Relaxed structures: P63/m Sr3GaN3(0001) on P-3m1 SnS2(0001)

1 cell of Sr3GaN3(0001) on 4 of SnS2(0001), with [1-210] along [11-20]; the film is strained by −2.9% and −2.9% in the plane and +1.9% along its normal. The learned potential PET-MAD placed the film on the substrate, for up to three pairs of terminations. DFT then relaxed up to 6 Å on each side of the interface, with the rest of the substrate held and the rest of the film rigid, and the same atoms of each slab alone.

The interface (9 Ga, 27 N, 32 S, 16 Sn and 27 Sr atoms), relaxed in r2SCAN+rVV10:
111
Lattice="7.3279 0 0 -3.6639 6.3461 0 0 0 60.48" pbc="T T F"
S 1.834 1.06 7.377
S 5.498 1.06 7.377
S 0.002 4.234 7.377
S 3.666 4.234 7.377
Sn 0.002 0.003 8.842
Sn 3.666 0.003 8.842
Sn -1.83 3.176 8.842
Sn 1.834 3.176 8.842
S 0 2.118 10.305
S 3.664 2.118 10.305
S -1.832 5.291 10.305
S 1.832 5.291 10.305
S 1.832 1.058 13.302
S 5.496 1.058 13.302
S 0 4.231 13.302
S 3.664 4.231 13.302
Sn 0 0 14.766
Sn 3.664 0 14.766
Sn -1.832 3.173 14.766
Sn 1.832 3.173 14.766
S 0 2.115 16.229
S 3.664 2.115 16.229
S -1.832 5.288 16.229
S 1.832 5.288 16.229
S 1.832 1.058 19.23
S 5.496 1.058 19.23
S 0 4.231 19.23
S 3.664 4.231 19.23
Sn 0 0 20.694
Sn 3.664 0 20.694
Sn -1.832 3.173 20.694
Sn 1.832 3.173 20.694
S 0 2.115 22.158
S 3.664 2.115 22.158
S -1.832 5.288 22.158
S 1.832 5.288 22.158
S 3.662 4.226 25.126
S 1.812 1.027 25.175
S 5.477 1.087 25.173
S 0.031 4.227 25.179
Sn -1.831 3.191 26.603
Sn 1.848 3.157 26.601
Sn 3.641 6.335 26.593
Sn -0.001 6.344 26.665
S 3.633 2.165 28.127
S -1.868 5.235 28.128
S 1.896 5.288 28.127
S 0.002 2.115 28.157
Sr 2.319 2.605 30.941
Sr -1.473 3.879 30.936
Sr 2.981 6.305 30.913
Ga 3.717 0.033 31.068
N 1.84 0.153 31.181
N 4.761 1.597 31.18
N 0.888 4.693 31.184
N 2.62 2.723 33.749
N -1.731 4.083 33.749
Ga 3.716 4.262 33.714
Sr 1.645 0.361 33.757
Sr 5.039 1.657 33.756
Sr 0.801 4.421 33.76
N 2.931 5.98 33.755
Ga 3.716 0.031 36.496
N 1.839 0.178 36.495
N 4.781 1.584 36.496
Sr 2.372 2.632 36.494
Sr -1.53 3.914 36.495
N 0.863 4.677 36.499
Sr 2.977 6.24 36.497
Sr 1.634 0.38 39.247
Sr 5.057 1.66 39.246
N 2.649 2.71 39.248
N -1.735 4.113 39.249
Ga 3.716 4.263 39.247
Sr 0.792 4.4 39.247
N 2.905 5.964 39.246
Ga 3.716 0.031 41.999
N 1.839 0.178 41.998
N 4.781 1.584 41.998
Sr 2.372 2.632 41.997
Sr -1.53 3.914 41.998
N 0.863 4.677 42.002
Sr 2.977 6.24 42
Sr 1.634 0.38 44.75
Sr 5.057 1.66 44.749
N 2.905 5.964 44.749
N 2.649 2.71 44.75
N -1.735 4.113 44.752
Ga 3.716 4.263 44.75
Sr 0.792 4.4 44.75
Ga 3.716 0.031 47.502
N 1.839 0.178 47.5
N 4.781 1.584 47.501
Sr 2.372 2.632 47.499
Sr -1.53 3.914 47.501
N 0.863 4.677 47.504
Sr 2.977 6.24 47.503
Sr 1.653 0.36 50.238
Sr 5.03 1.654 50.236
Sr 0.799 4.427 50.236
N 2.611 2.723 50.261
N -1.731 4.073 50.262
Ga 3.714 4.262 50.272
N 2.936 5.987 50.259
N 1.82 0.114 52.923
N 4.739 1.627 52.922
Sr 2.324 2.585 52.941
Sr -1.466 3.894 52.941
N 0.925 4.687 52.928
Sr 2.96 6.303 52.944
Ga 3.716 0.028 53.083

The strained slab of P63/m Sr3GaN3(0001) alone (9 Ga, 27 N and 27 Sr atoms), relaxed in r2SCAN+rVV10:
63
Lattice="7.3279 0 0 -3.6639 6.3461 0 0 0 35.84" pbc="T T F"
Ga 3.709 0.031 6.857
N 1.816 0.118 7.012
N 4.732 1.626 7.012
Sr 2.329 2.585 6.985
Sr -1.477 3.904 6.984
N 0.916 4.694 7.012
Sr 2.948 6.295 6.983
Sr 1.655 0.348 9.68
Sr 5.011 1.652 9.68
N 2.606 2.725 9.663
N -1.736 4.075 9.663
Ga 3.71 4.262 9.651
Sr 0.798 4.441 9.68
N 2.93 5.985 9.664
Ga 3.711 0.031 12.418
N 1.833 0.177 12.416
N 4.776 1.584 12.417
Sr 2.367 2.632 12.416
Sr -1.535 3.914 12.417
N 0.858 4.677 12.42
Sr 2.972 6.24 12.419
Sr 1.629 0.379 15.169
Sr 5.051 1.659 15.168
N 2.644 2.709 15.169
N -1.74 4.113 15.171
Ga 3.71 4.262 15.169
Sr 0.787 4.4 15.169
N 2.9 5.963 15.168
Ga 3.711 0.031 17.92
N 1.833 0.177 17.919
N 4.776 1.584 17.92
Sr 2.367 2.632 17.918
Sr -1.535 3.914 17.92
N 0.858 4.677 17.923
Sr 2.972 6.24 17.921
Sr 1.629 0.379 20.671
Sr 5.051 1.659 20.671
N 2.644 2.709 20.672
N -1.74 4.113 20.673
Ga 3.71 4.262 20.672
Sr 0.787 4.4 20.672
N 2.9 5.963 20.671
Ga 3.711 0.031 23.423
N 1.833 0.177 23.422
N 4.776 1.584 23.423
Sr 2.367 2.632 23.421
Sr -1.535 3.914 23.423
N 0.858 4.677 23.426
Sr 2.972 6.24 23.424
Sr 1.648 0.359 26.159
Sr 5.025 1.653 26.157
N 2.606 2.723 26.183
N -1.736 4.073 26.183
Ga 3.709 4.261 26.194
Sr 0.794 4.426 26.157
N 2.93 5.987 26.181
N 1.815 0.113 28.845
N 4.733 1.627 28.844
N 0.92 4.686 28.85
Sr 2.319 2.584 28.863
Sr -1.471 3.894 28.863
Sr 2.955 6.303 28.866
Ga 3.71 0.027 29.004
